Relaxed structures: amorphous Zr oxynitride with 45% N

A learned potential made each cell by melting and quenching, and DFT then relaxed it at 0 K.

A cell of the glass, with its volume free (N28O34Zr38), relaxed in r2SCAN+rVV10:
100
Lattice="10.9892 0 0 0 10.9892 0 0 0 10.9892" pbc="T T T"
O 8.041 0.442 0.138
N 2.299 4.726 0.34
O 8.874 8.596 0.443
O 5.647 1.505 0.479
O 9.858 5.467 0.529
N 0.27 10.716 0.552
Zr 9.673 3.536 0.686
N 0.422 7.628 0.852
N 3.127 10.095 1.002
N 5.952 9.024 1.121
N 2.788 1.892 1.246
Zr 2.181 6.592 1.254
O 4.907 5.012 1.568
Zr 5.941 6.915 1.662
Zr 9.599 10.317 1.738
O 7.957 3.389 1.802
Zr 1.723 0.323 1.939
O 3.905 7.634 1.927
O 7.793 6.167 2.002
Zr 9.65 7.124 1.995
Zr 1.928 3.497 2.066
Zr 6.709 1.73 2.204
N 10.967 2.752 2.259
Zr 4.419 9.615 2.726
N 8.401 0.675 2.884
N 2.424 5.441 3.106
N 5.674 0.238 3.178
N 8.95 8.871 3.21
O 0.037 10.837 3.245
Zr 7.51 4.592 3.475
O 5.933 5.925 3.661
N 10.441 6.371 3.676
Zr 10.027 1.745 3.823
N 5.923 3.046 3.828
N 3.017 10.821 3.804
O 3.037 2.886 3.919
O 5.882 8.655 3.938
Zr 4.233 4.74 3.961
Zr 7.335 10.281 4.24
Zr 4.496 1.343 4.549
N 8.79 3.288 4.622
Zr 1.303 6.341 4.631
O 1.185 8.37 4.645
Zr 9.446 7.875 4.989
Zr 1.39 10.365 4.971
N 8.089 6.107 5.124
O 4.181 6.486 5.124
O 0.609 1.395 5.182
O 0.654 4.45 5.244
Zr 6.259 7.198 5.368
O 8.698 0.464 5.556
O 6.058 0.579 5.747
Zr 1.83 2.917 5.835
Zr 9.673 4.867 5.809
O 7.729 8.831 5.874
Zr 7.57 2.205 6.064
O 3.619 4.216 6.098
O 10.394 9.427 6.188
O 10.565 6.743 6.357
N 3.301 1.431 6.59
O 2.093 6.744 6.752
N 2.098 9.97 6.886
O 6.162 3.264 6.981
O 5.047 8.346 7.024
Zr 3.916 6.046 7.072
Zr 0.868 8.271 7.212
N 8.825 3.702 7.275
N 6.051 6.045 7.321
Zr 9.015 10.356 7.377
N 0.844 2.84 7.652
Zr 4.422 10.268 7.775
O 8.102 1.189 8.041
Zr 4.338 2.756 7.956
Zr 1.731 0.738 8.094
O 10.611 0.431 8.194
Zr 7.241 4.615 8.318
Zr 9.941 2.401 8.518
Zr 6.506 7.661 8.578
N 5.253 1.04 8.741
O 3.433 4.78 8.687
O 8.1 9.13 8.699
O 0.2 5.46 8.987
O 8.209 6.362 9.027
N 0.036 8.478 9.033
N 2.803 2.195 9.35
Zr 1.567 3.989 9.446
N 5.607 9.408 9.359
N 2.987 10.329 9.359
N 5.827 3.673 9.606
Zr 6.818 1.803 9.799
Zr 10.088 6.799 9.828
O 8.486 3.165 9.918
O 0.012 2.859 10.263
N 5.558 6.77 10.409
O 2.693 7.502 10.405
Zr 3.784 0.933 10.643
Zr 4.556 4.957 10.574
Zr 1.192 9.185 10.579
Zr 4.266 8.722 10.738
Zr 7.321 9.634 10.693

A cell of the glass, with its volume free (N28O34Zr38), relaxed in r2SCAN+rVV10:
100
Lattice="10.9076 0 0 0 10.9076 0 0 0 10.9076" pbc="T T T"
N 4.291 0.559 0.015
N 6.515 2.664 0.075
N 7.01 10.111 0.244
Zr 10.463 6.358 0.271
O 3.043 6.212 0.407
Zr 0.753 2.305 0.705
N 9.508 2.46 0.774
Zr 4.452 2.486 0.893
O 4.834 8.802 0.885
Zr 0.017 9.728 0.862
O 0.561 4.392 1.08
Zr 7.126 4.419 1.126
Zr 2.914 8.074 1.069
Zr 7.796 8.232 1.677
O 2.56 2.107 1.75
Zr 5.641 10.539 1.831
O 5.181 4.21 2.105
O 10.859 6.743 2.245
N 1.45 9.334 2.347
O 7.616 6.235 2.396
O 0.206 1.115 2.464
N 9.424 9.092 2.517
O 5.238 1.495 2.64
Zr 2.267 0.352 2.827
O 7.98 0.922 2.848
O 3.768 7.138 2.757
Zr 9.452 2.301 3.014
O 7.718 3.556 2.982
Zr 0.767 5.019 2.984
O 3.938 10.055 3.036
N 6.565 9.202 3.225
Zr 4.018 5.154 3.447
O 2.408 4.014 3.706
Zr 0.283 8.296 3.696
N 10.146 4.28 4.004
Zr 6.354 2.4 4.149
Zr 4.655 8.429 4.13
Zr 8.228 5.465 4.2
Zr 8.231 10.189 4.214
O 1.265 6.448 4.476
N 1.939 0.905 4.756
N 4.745 3.625 4.877
O 2.61 8.747 4.952
O 9.568 6.745 5.086
N 10.346 9.659 5.065
O 9.684 1.801 5.158
N 4.284 6.406 5.199
N 7.225 1.023 5.436
O 6.868 6.616 5.403
Zr 3.015 2.709 5.527
N 7.446 3.979 5.485
Zr 0.191 0.539 5.708
O 4.248 0.994 5.775
O 7.807 9.095 5.856
Zr 10.83 5.224 6.036
O 5 9.287 6.023
Zr 5.729 5.052 6.128
Zr 2.509 6.942 6.151
O 1.819 4.501 6.374
Zr 2.96 10.284 6.406
Zr 9.674 8.262 6.657
Zr 8.191 2.64 6.843
Zr 5.898 0.433 6.9
N 0.415 6.997 7.069
Zr 6.475 8.069 7.063
O 10.053 3.855 7.257
O 2.516 8.578 7.449
N 1.301 0.345 7.485
O 3.012 2.59 7.548
N 6.276 2.267 7.711
N 8.241 7.51 7.96
N 5.623 5.508 8.083
O 9.897 9.695 8.133
O 4.033 10.795 8.239
N 2.873 6.062 8.338
N 6.648 9.953 8.293
Zr 2.129 4.129 8.591
O 7.929 4.244 8.558
N 9.016 1.753 8.885
Zr 1.517 7.497 8.901
Zr 10.786 0.553 9.016
Zr 5.792 3.585 9.139
Zr 2.898 1.209 9.335
O 5.928 7.787 9.274
Zr 9.806 3.671 9.394
Zr 7.557 6.132 9.405
Zr 8.257 9.215 9.435
N 0.812 2.642 9.466
O 0.335 5.514 9.46
Zr 4.412 6.438 9.746
Zr 5.092 9.733 9.832
N 3.708 3.257 9.932
O 3.354 8.371 9.884
O 9.499 10.556 10.516
N 1.223 0.334 10.677
N 6.049 5.429 10.673
Zr 8.099 1.28 10.78
O 8.837 4.995 10.8
N 8.663 7.586 10.763
N 0.729 8.083 10.795

A cell of the glass, with its volume free (N28O34Zr38), relaxed in r2SCAN+rVV10:
100
Lattice="10.802 0 0 0 10.802 0 0 0 10.802" pbc="T T T"
N 9.563 0.279 0.106
N 7.164 5.337 0.253
Zr 3.134 7.536 0.311
O 1.308 0.563 0.534
O 4.061 5.471 0.607
N 3.213 2.628 0.686
Zr 8.292 7.218 0.839
Zr 8.938 4.282 1.011
Zr 1.899 4.512 1.057
N 0.134 3.368 1.215
Zr 0.12 9.719 1.167
Zr 8.146 1.008 1.411
Zr 5.656 9.395 1.426
Zr 4.875 3.795 1.487
Zr 2.636 1.007 1.991
N 1.828 6.456 2.015
N 4.236 8.029 2.119
N 8.474 2.788 2.417
O 9.901 8.262 2.378
O 4.438 0.03 2.524
O 7.252 8.089 2.527
O 8.863 5.752 2.562
O 9.726 0.182 2.729
O 5.883 2.511 2.71
O 7.051 10.601 2.657
N 3.209 4.171 2.805
O 5.785 5.265 2.939
N 1.772 9.977 2.94
Zr 3.633 6.123 3.244
Zr 0.038 6.419 3.211
Zr 10.423 2.731 3.422
N 1.612 1.878 3.492
Zr 7.214 3.834 3.818
Zr 3.519 9.197 3.777
Zr 8.725 9.436 3.817
N 0.562 4.523 3.949
Zr 5.876 0.983 4.103
Zr 6.686 6.834 4.113
O 2.449 7.464 4.684
N 5.045 7.785 4.728
Zr 1.016 0.218 4.793
Zr 2.494 3.457 4.754
O 9.012 3.683 4.811
O 10.421 9.5 4.992
N 4.706 10.431 5.13
N 10.306 6.817 5.208
O 7.53 10.8 5.153
N 6.708 2.518 5.302
N 3.949 5.076 5.343
N 7.819 8.111 5.31
N 10.346 1.56 5.392
O 4.252 2.337 5.37
O 6.813 5.212 5.436
Zr 10.345 4.843 5.887
O 2.07 1.605 6.107
Zr 0.846 8.134 6.136
Zr 6.172 9.232 6.109
Zr 8.446 1.802 6.163
Zr 3.851 6.855 6.273
Zr 5.362 3.813 6.482
N 1.353 4.11 6.5
N 2.116 9.846 6.456
Zr 3.853 0.654 6.741
Zr 8.731 7.509 7.135
Zr 0.582 2.265 7.316
O 5.408 7.647 7.299
O 9.546 3.328 7.399
O 2.12 7.028 7.452
N 10.15 5.942 7.849
O 5.182 10.161 7.769
O 5.08 2.027 7.911
N 10.448 8.709 7.911
N 8.056 0.938 8
O 7.611 9.041 7.988
O 6.852 3.952 8.19
N 4.016 4.525 8.22
Zr 2.046 5.006 8.232
O 7.506 6.424 8.471
N 0.115 0.637 8.603
Zr 1.579 10.018 8.605
O 2.944 0.724 8.711
Zr 8.744 4.816 8.862
Zr 9.171 10.254 8.962
Zr 5.704 8.707 9.099
Zr 6.836 2.001 9.176
N 1.469 3.176 9.196
Zr 3.553 2.573 9.439
Zr 5.694 5.335 9.598
O 4.575 7.091 9.618
Zr 0.102 7.207 9.572
O 1.774 5.973 10.107
O 8.735 2.943 10.159
O 5.415 3.307 10.298
N 1.474 8.744 10.374
Zr 0.101 1.943 10.46
N 9.723 5.84 10.605
O 9.577 8.505 10.571
O 4.423 9.42 10.598
O 6.674 0.753 10.787
O 6.911 8.526 10.78

A cell of the glass, with its volume free (N28O34Zr38), relaxed in r2SCAN+rVV10:
100
Lattice="10.9499 0 0 0 10.9499 0 0 0 10.9499" pbc="T T T"
Zr 8.593 7.961 0.074
N 2.55 2.505 0.172
Zr 5.498 8.353 0.224
O 0.854 5.339 0.274
O 8.363 3.425 0.391
N 1.823 10.78 0.499
N 0.932 8.126 0.689
O 4.261 9.847 0.661
O 9.676 0.813 0.769
N 4.971 1.442 0.785
Zr 9.923 4.578 0.944
O 5.131 4.25 0.974
Zr 0.822 1.628 1.123
O 6.732 7.032 1.424
O 4.133 7.304 1.352
O 6.879 9.709 1.358
Zr 2.614 8.781 1.599
Zr 3.724 2.776 1.927
N 9.257 8.747 1.97
Zr 5.391 0.041 2.269
O 10.727 3.178 2.274
Zr 5.216 5.704 2.296
Zr 8.807 10.845 2.333
N 9.638 5.927 2.542
Zr 10.904 7.556 2.61
O 3.457 4.666 2.74
N 1.973 1.847 2.903
Zr 7.474 8.141 3.133
N 7.151 0.827 3.24
N 2.148 7.507 3.299
O 3.356 10.086 3.269
O 10.359 0.615 3.443
N 4.635 1.684 3.556
O 6.38 4.568 3.592
N 5.747 9.191 3.932
Zr 0.467 2.675 4.13
Zr 6.414 2.577 4.209
Zr 2.438 5.544 4.233
O 4.603 6.479 4.281
O 8.671 3.148 4.44
O 0.422 4.87 4.375
Zr 9.207 5.179 4.45
Zr 2.966 0.815 4.457
O 10.81 8.343 4.549
N 8.517 9.585 4.451
N 7.701 6.735 4.636
Zr 3.812 8.408 4.601
Zr 10.457 10.323 5.128
Zr 6.872 10.509 5.096
N 2.295 3.427 5.316
O 1.026 0.832 5.522
Zr 6.086 5.527 5.653
O 2.137 9.352 5.697
O 5.128 3.785 5.826
N 6.763 1.577 6.065
O 10.604 3.004 6.14
Zr 8.802 7.822 6.087
N 2.386 6.311 6.183
N 10.17 6.238 6.293
N 3.84 0.877 6.442
O 7.819 4.574 6.395
Zr 8.569 2.593 6.478
O 9.483 0.683 6.555
Zr 0.874 7.803 6.589
O 4.48 8.735 6.572
Zr 0.842 4.655 6.683
Zr 3.563 2.923 6.903
N 10.185 9.163 6.949
N 7.063 9.826 7.139
O 5.134 6.414 7.158
Zr 3.111 10.028 7.446
Zr 0.485 1.437 7.52
O 7.682 7.074 7.608
Zr 5.979 0.695 7.86
N 1.614 3.05 7.976
Zr 5.982 8.188 7.987
Zr 3.288 6.478 8.214
O 9.212 3.267 8.358
Zr 8.957 10.16 8.362
Zr 8.362 5.235 8.508
N 1.164 5.749 8.498
N 1.801 8.459 8.484
O 2.014 0.327 8.653
O 4.71 2.024 8.847
O 4.693 10.28 8.828
O 7.617 0.953 9.019
N 3.656 4.641 9.048
N 10.398 0.535 9.087
N 6.673 4.697 9.155
O 4.587 7.625 9.464
Zr 1.742 4.014 9.818
O 7.055 8.589 9.796
N 9.889 8.848 9.761
Zr 0.778 9.943 9.863
Zr 5.228 3.7 9.976
Zr 0.331 6.925 9.977
Zr 9.068 2.037 10.119
N 9.336 6.136 10.302
Zr 3.596 0.678 10.444
O 10.888 2.977 10.57

A cell of the glass, with its volume free (N28O34Zr38), relaxed in r2SCAN+rVV10:
100
Lattice="10.8783 0 0 0 10.8783 0 0 0 10.8783" pbc="T T T"
N 3.91 4.236 0.043
O 5.148 1.888 0.241
O 8.951 8.801 0.156
N 3.661 7.319 0.253
N 0.95 8.658 0.336
O 1.13 5.904 0.375
Zr 9.167 1.63 0.51
N 7.558 0.186 0.636
N 7.436 2.934 0.692
N 6.716 5.401 0.703
N 9.378 5.966 0.863
Zr 3.277 2.429 1.018
Zr 3.743 9.296 1.291
O 10.047 3.468 1.415
Zr 2.951 5.483 1.373
Zr 0.685 10.386 1.631
Zr 10.839 7.169 1.759
Zr 6.372 1.594 1.982
Zr 8.139 4.504 1.985
Zr 6.051 6.813 2.019
Zr 8.541 9.839 2.031
N 2.012 1.112 2.138
O 4.766 10.876 2.304
N 9.954 0.856 2.388
N 2.149 3.921 2.497
Zr 0.532 2.548 2.636
O 4.619 2.637 2.714
N 4.767 8.327 2.71
O 7.37 8.358 2.809
N 10.328 8.954 2.789
O 4.349 5.738 2.93
O 1.566 6.627 2.992
N 2.321 9.411 3.004
O 7.413 0.217 3.344
O 7.613 2.856 3.279
O 7.226 5.842 3.34
O 9.957 6.082 3.615
Zr 3.181 0.529 3.856
Zr 5.842 9.729 3.944
Zr 3.219 7.732 3.972
Zr 3.909 3.915 4.15
Zr 8.798 1.57 4.393
N 10.71 3.031 4.521
Zr 0.649 5.155 4.461
Zr 8.347 7.3 4.575
Zr 0.374 9.33 4.695
O 5.097 0.719 4.786
O 2.673 2.419 4.779
O 2.723 5.44 5.07
N 10.06 0.083 5.225
N 4.413 8.895 5.337
N 7.239 9.008 5.367
N 1.852 10.849 5.381
O 5.31 3.586 5.714
O 1.893 8.124 5.72
N 9.819 8.263 5.806
Zr 0.893 1.746 5.954
N 7.669 1.23 6.174
O 0.376 5.736 6.319
N 7.608 6.334 6.285
Zr 5.586 1.618 6.543
Zr 5.837 8.013 6.538
Zr 8.731 10.017 6.489
Zr 2.586 6.482 6.919
N 4.706 6.303 7.03
Zr 2.706 9.868 7.039
Zr 6.293 4.962 7.099
N 4.148 0.323 7.4
O 10.326 1.779 7.361
Zr 9.732 6.748 7.478
O 1.866 2.546 7.622
Zr 8.424 1.858 8.158
O 7.146 3.473 8.281
O 6.002 8.839 8.339
O 1.125 10.482 8.273
O 3.156 8.148 8.351
O 4.712 2.935 8.507
O 0.393 7.812 8.477
N 2.195 5.566 8.65
O 8.608 8.096 8.649
N 8.898 10.636 8.589
O 6.549 0.841 8.79
Zr 2.875 3.702 9.003
N 9.325 5.475 9.019
O 6.225 5.778 9.129
Zr 0.637 1.56 9.177
Zr 4.562 0.742 9.365
Zr 4.957 7.425 9.484
Zr 10.435 9.44 9.533
N 9.725 2.645 9.676
Zr 7.299 9.843 9.777
Zr 1.853 7.32 9.884
O 2.776 1.429 10.077
O 1.312 3.294 10.334
Zr 6.035 3.808 10.277
Zr 8.116 6.666 10.259
Zr 10.471 4.513 10.419
O 4.652 9.888 10.379
N 10.809 0.304 10.715
O 6.469 8 10.817

A cell of the glass, with its volume free (N28O34Zr38), relaxed in r2SCAN+rVV10:
100
Lattice="10.8821 0 0 0 10.8821 0 0 0 10.8821" pbc="T T T"
N 6.803 1.481 0.249
Zr 7.517 8.391 0.384
Zr 3.33 5.61 0.514
O 9.241 6.998 0.536
O 10.042 4.641 0.667
N 5.915 9.616 0.912
Zr 10.002 10.548 0.93
N 7.218 4.652 1.042
O 1.733 7.103 1.165
Zr 0.393 2.915 1.319
Zr 2.369 10.742 1.288
O 4.267 1.058 1.405
O 4.627 3.955 1.481
O 4.554 6.564 1.819
N 1.93 4.331 1.926
Zr 6.108 0.645 2.222
O 7.133 7.188 2.231
O 8.572 9.734 2.179
Zr 9.029 5.83 2.334
N 1.763 1.53 2.431
O 0.623 9.856 2.433
O 9.895 1.556 2.485
Zr 5.198 8.403 2.504
Zr 5.971 5.249 2.609
N 3.335 9.349 2.586
Zr 3.358 2.941 2.831
O 10.206 4.107 3.031
Zr 1.619 7.939 3.134
O 7.195 1.933 3.422
N 10.596 6.788 3.486
O 6.172 9.92 3.536
O 4.694 1.427 3.82
Zr 1.104 4.969 3.825
O 7.826 4.961 3.782
Zr 0.332 0.665 3.872
Zr 8.858 2.926 3.973
Zr 8.229 9.576 4.144
N 5.018 4.128 4.221
Zr 3.49 10.704 4.332
N 2.507 6.379 4.418
O 5.199 7.148 4.432
N 2.303 3.517 4.674
O 8.057 7.742 4.852
O 2.163 8.993 4.851
N 10.062 10.165 5.011
N 10.325 2.079 5.176
Zr 5.889 2.537 5.191
N 1.9 0.687 5.414
Zr 9.8 6.764 5.538
O 7.487 0.026 5.559
Zr 3.593 4.915 5.69
Zr 6.553 6.509 5.826
N 4.605 10.106 5.849
O 7.877 2.919 5.919
O 0.033 4.989 6.065
Zr 3.708 8.054 6.058
Zr 1.228 2.554 6.275
Zr 0.826 9.585 6.366
O 8.325 5.721 6.529
Zr 9.201 0.751 6.571
O 4.568 2.174 6.566
N 0.097 7.699 6.841
O 5.407 5.152 6.861
N 5.635 7.822 7.067
Zr 6.478 9.787 7.088
O 2.281 4.157 7.28
N 3.072 6.605 7.334
Zr 3.687 0.426 7.405
O 8.251 8.744 7.43
Zr 8.93 4.004 7.562
N 2.533 9.439 7.63
Zr 1.15 5.964 7.78
N 10.53 10.499 7.843
N 2.071 1.671 8.035
N 10.024 2.3 8.032
O 7.734 0.594 8.055
N 5.231 10.489 8.46
Zr 5.04 6.488 8.707
Zr 9.696 8.822 8.693
O 9.86 5.432 8.849
Zr 0.546 1.037 9.212
Zr 2.863 3.34 9.163
N 7.603 3.622 9.193
O 0.561 7.613 9.367
Zr 2.333 8.787 9.524
Zr 8.277 1.62 9.643
O 4.441 2.085 9.701
N 4.463 4.751 9.794
N 1.726 5.117 9.818
N 6.892 6.969 9.805
O 3.715 7.355 10.05
Zr 8.196 5.432 10.232
Zr 5.2 0.208 10.338
N 8.78 9.778 10.321
O 3.366 10.238 10.457
O 1.575 2.418 10.559
N 0.843 10.218 10.613
Zr 5.864 3.416 10.698
O 9.994 1.54 10.815
Zr 0.363 6.165 10.834
